Relaxed structures: Cmcm NiB(010) on I4/mcm Hf2Ge(211)

10 cells of NiB(010) on 2 of Hf2Ge(211), with [10-1] along [01-1]; the film is strained by +1.8% and +1.1% in the plane and −0.8% along its normal. The learned potential PET-MAD placed the film on the substrate, for up to three pairs of terminations. DFT then relaxed up to 6 Å on each side of the interface, with the rest of the substrate held and the rest of the film rigid, and the same atoms of each slab alone.

The interface (60 B, 20 Ge, 40 Hf and 60 Ni atoms), relaxed in r2SCAN+rVV10:
180
Lattice="-1.4598 8.2919 0 -10.683 0 0 0 0 35.84" pbc="T T F"
Ge -6.037 1.463 6.753
Ge -0.696 1.463 6.753
Hf -8.828 5.146 7.248
Hf -3.487 5.146 7.248
Hf -11.607 7.273 7.51
Hf -6.266 7.273 7.51
Hf -8.806 1.94 7.618
Hf -3.464 1.94 7.618
Hf -6.259 3.979 7.94
Hf -0.918 3.979 7.94
Ge -8.896 7.856 7.974
Ge -3.554 7.856 7.974
Ge -10.21 5.925 9.466
Ge -4.869 5.925 9.466
Hf -6.027 1.394 9.673
Hf -0.685 1.394 9.673
Hf -8.824 3.535 10
Hf -3.482 3.535 10
Hf -7.547 6.423 10.136
Hf -2.205 6.423 10.136
Hf -8.848 0.246 10.435
Hf -3.507 0.246 10.435
Ge -6.154 4.028 10.737
Ge -0.813 4.028 10.737
Ge -7.448 2.13 12.003
Ge -2.107 2.13 12.003
Hf -10.081 5.916 12.246
Hf -4.739 5.916 12.246
Hf -7.531 8.032 12.556
Hf -2.19 8.032 12.556
Hf -10.119 2.624 12.733
Hf -4.777 2.624 12.733
Hf -7.569 4.74 13.043
Hf -2.228 4.74 13.043
Ge -8.742 0.235 13.286
Ge -3.401 0.235 13.286
Ge -11.511 6.627 14.579
Ge -6.184 6.626 14.622
Hf -7.359 2.127 14.797
Hf -2.001 2.119 14.825
Hf -4.805 4.246 15.133
Hf -10.137 4.231 15.167
Hf -3.515 7.128 15.308
Hf -8.857 7.123 15.351
Hf -4.819 0.974 15.455
Hf -10.177 0.95 15.585
Ge -2.119 4.739 15.812
Ge -7.452 4.718 15.854
Ge -3.436 2.831 17.144
Ge -8.757 2.746 17.163
Hf -11.528 6.649 17.416
Hf -6.183 6.587 17.59
Hf -2.118 0.432 17.782
Hf -7.423 0.35 17.873
Hf -6.102 3.346 17.886
Hf -0.842 3.437 17.918
Ge -4.828 0.945 17.99
Hf -3.573 5.454 18.025
Hf -8.968 5.352 18.054
Ge -10.154 0.945 18.325
Ni -3.371 3.083 19.832
Ni -1.5 5.481 19.901
Ni -10.557 7.863 19.945
Ni -1.017 1.472 20.034
Ni -7.549 2.3 20.018
Ni -5.785 4.849 19.974
Ni -4.157 7.203 19.998
Ni -5.128 0.545 20.112
Ni -9.933 3.907 20.117
Ni -8.123 6.581 20.06
B -2.036 7.596 20.372
B -7.188 0.237 20.498
B -3.009 0.974 20.498
B -9.596 1.802 20.548
B -5.507 2.719 20.45
B -1.317 3.486 20.467
B -7.877 4.392 20.454
B -3.705 5.129 20.472
B -10.214 5.931 20.485
B -6.131 6.819 20.538
B -10.415 0.528 21.436
B -4.575 3.901 21.429
B -2.842 6.366 21.399
B -6.336 1.485 21.498
B -2.216 2.275 21.477
B -8.717 3.081 21.495
B -11.143 4.72 21.534
B -7.009 5.584 21.513
B -9.429 7.225 21.54
B -5.295 8.061 21.532
Ni -1.779 0.14 22.05
Ni -4.237 1.87 22.036
Ni -2.522 4.315 22.05
Ni -11.511 6.78 22.04
Ni -8.373 0.987 22.071
Ni -10.808 2.647 22.089
Ni -6.659 3.541 22.059
Ni -9.057 5.17 22.092
Ni -4.927 5.962 22.076
Ni -7.385 7.68 22.126
Ni -10.421 0.572 23.538
Ni -2.179 2.243 23.54
Ni -4.589 3.9 23.542
Ni -2.878 6.383 23.541
Ni -6.3 1.443 23.55
Ni -8.718 3.074 23.552
Ni -11.151 4.733 23.561
Ni -7.008 5.577 23.562
Ni -9.46 7.218 23.564
Ni -5.311 8.059 23.556
B -1.792 0.173 24.116
B -8.361 1.005 24.129
B -4.229 1.837 24.118
B -10.789 2.657 24.129
B -6.656 3.501 24.125
B -2.531 4.32 24.122
B -9.081 5.151 24.139
B -4.946 5.977 24.125
B -11.515 6.807 24.117
B -7.384 7.647 24.142
B -5.075 0.591 25.108
B -0.948 1.42 25.108
B -7.504 2.249 25.108
B -3.377 3.078 25.108
B -9.933 3.907 25.108
B -5.805 4.737 25.108
B -1.678 5.566 25.108
B -8.234 6.395 25.108
B -4.107 7.224 25.108
B -10.662 8.053 25.108
Ni -7.142 0.176 25.666
Ni -3.014 1.005 25.666
Ni -9.57 1.835 25.666
Ni -5.443 2.664 25.666
Ni -1.316 3.493 25.666
Ni -7.872 4.322 25.666
Ni -3.744 5.151 25.666
Ni -10.3 5.98 25.666
Ni -6.173 6.81 25.666
Ni -2.046 7.639 25.666
Ni -5.078 0.59 27.143
Ni -0.951 1.419 27.143
Ni -7.506 2.248 27.143
Ni -3.379 3.077 27.143
Ni -9.935 3.906 27.143
Ni -5.808 4.736 27.143
Ni -1.681 5.565 27.143
Ni -8.236 6.394 27.143
Ni -4.109 7.223 27.143
Ni -10.665 8.053 27.143
B -7.138 0.176 27.751
B -3.01 1.005 27.751
B -9.566 1.835 27.751
B -5.439 2.664 27.751
B -1.312 3.493 27.751
B -7.868 4.322 27.751
B -3.74 5.151 27.751
B -10.296 5.98 27.751
B -6.169 6.81 27.751
B -2.042 7.639 27.751
B -10.416 0.591 28.753
B -6.289 1.42 28.753
B -2.162 2.25 28.753
B -8.718 3.079 28.753
B -4.591 3.908 28.753
B -11.146 4.737 28.753
B -7.019 5.566 28.753
B -2.892 6.396 28.753
B -9.448 7.225 28.753
B -5.321 8.054 28.753
Ni -1.796 0.175 29.156
Ni -8.352 1.004 29.156
Ni -4.224 1.834 29.156
Ni -10.78 2.663 29.156
Ni -6.653 3.492 29.156
Ni -2.526 4.321 29.156
Ni -9.082 5.151 29.156
Ni -4.954 5.98 29.156
Ni -11.51 6.809 29.156
Ni -7.383 7.638 29.156

The strained slab of Cmcm NiB(010) alone (60 B and 60 Ni atoms), relaxed in r2SCAN+rVV10:
120
Lattice="-1.4598 8.2919 0 -10.683 0 0 0 0 22.4" pbc="T T F"
Ni -5.079 0.577 6.665
Ni -0.952 1.406 6.665
Ni -7.508 2.235 6.665
Ni -3.38 3.064 6.665
Ni -9.936 3.893 6.665
Ni -5.809 4.722 6.665
Ni -1.682 5.552 6.665
Ni -8.238 6.381 6.665
Ni -4.11 7.21 6.665
Ni -10.666 8.039 6.665
B -7.143 0.162 7.044
B -3.015 0.991 7.044
B -9.571 1.82 7.044
B -5.444 2.649 7.044
B -1.317 3.478 7.044
B -7.872 4.308 7.044
B -3.745 5.137 7.044
B -10.301 5.966 7.044
B -6.174 6.795 7.044
B -2.046 7.625 7.044
B -10.421 0.576 8.05
B -6.293 1.406 8.05
B -2.166 2.235 8.05
B -8.722 3.064 8.05
B -4.595 3.893 8.05
B -11.15 4.722 8.05
B -7.023 5.551 8.05
B -2.896 6.381 8.05
B -9.452 7.21 8.05
B -5.324 8.039 8.05
Ni -1.801 0.162 8.667
Ni -8.357 0.991 8.667
Ni -4.23 1.82 8.667
Ni -10.786 2.649 8.667
Ni -6.658 3.478 8.667
Ni -2.531 4.307 8.667
Ni -9.087 5.137 8.667
Ni -4.96 5.966 8.667
Ni -11.515 6.795 8.667
Ni -7.388 7.624 8.667
Ni -10.42 0.576 10.134
Ni -6.293 1.405 10.134
Ni -2.166 2.234 10.134
Ni -8.722 3.064 10.134
Ni -4.595 3.893 10.134
Ni -11.15 4.722 10.134
Ni -7.023 5.551 10.134
Ni -2.896 6.38 10.134
Ni -9.452 7.21 10.134
Ni -5.324 8.039 10.134
B -1.802 0.162 10.711
B -8.358 0.991 10.711
B -4.23 1.82 10.711
B -10.786 2.649 10.711
B -6.659 3.478 10.711
B -2.532 4.308 10.711
B -9.087 5.137 10.711
B -4.96 5.966 10.711
B -11.516 6.795 10.711
B -7.389 7.624 10.711
B -5.079 0.576 11.691
B -0.952 1.405 11.691
B -7.507 2.234 11.691
B -3.38 3.063 11.691
B -9.936 3.893 11.691
B -5.809 4.722 11.691
B -1.682 5.551 11.691
B -8.237 6.38 11.691
B -4.11 7.209 11.691
B -10.666 8.039 11.691
Ni -7.145 0.161 12.25
Ni -3.018 0.991 12.25
Ni -9.573 1.82 12.25
Ni -5.446 2.649 12.25
Ni -1.319 3.478 12.25
Ni -7.875 4.307 12.25
Ni -3.748 5.136 12.25
Ni -10.303 5.966 12.25
Ni -6.176 6.795 12.25
Ni -2.049 7.624 12.25
Ni -5.081 0.575 13.727
Ni -0.954 1.404 13.727
Ni -7.51 2.233 13.727
Ni -3.382 3.063 13.727
Ni -9.938 3.892 13.727
Ni -5.811 4.721 13.727
Ni -1.684 5.55 13.727
Ni -8.24 6.379 13.727
Ni -4.112 7.209 13.727
Ni -10.668 8.038 13.727
B -7.141 0.161 14.334
B -3.014 0.991 14.334
B -9.57 1.82 14.334
B -5.442 2.649 14.334
B -1.315 3.478 14.334
B -7.871 4.307 14.334
B -3.744 5.136 14.334
B -10.3 5.966 14.334
B -6.172 6.795 14.334
B -2.045 7.624 14.334
B -10.42 0.576 15.336
B -6.293 1.406 15.336
B -2.165 2.235 15.336
B -8.721 3.064 15.336
B -4.594 3.893 15.336
B -11.15 4.722 15.336
B -7.023 5.551 15.336
B -2.895 6.381 15.336
B -9.451 7.21 15.336
B -5.324 8.039 15.336
Ni -1.799 0.161 15.739
Ni -8.355 0.99 15.739
Ni -4.228 1.819 15.739
Ni -10.784 2.648 15.739
Ni -6.656 3.477 15.739
Ni -2.529 4.306 15.739
Ni -9.085 5.136 15.739
Ni -4.958 5.965 15.739
Ni -11.513 6.794 15.739
Ni -7.386 7.623 15.739
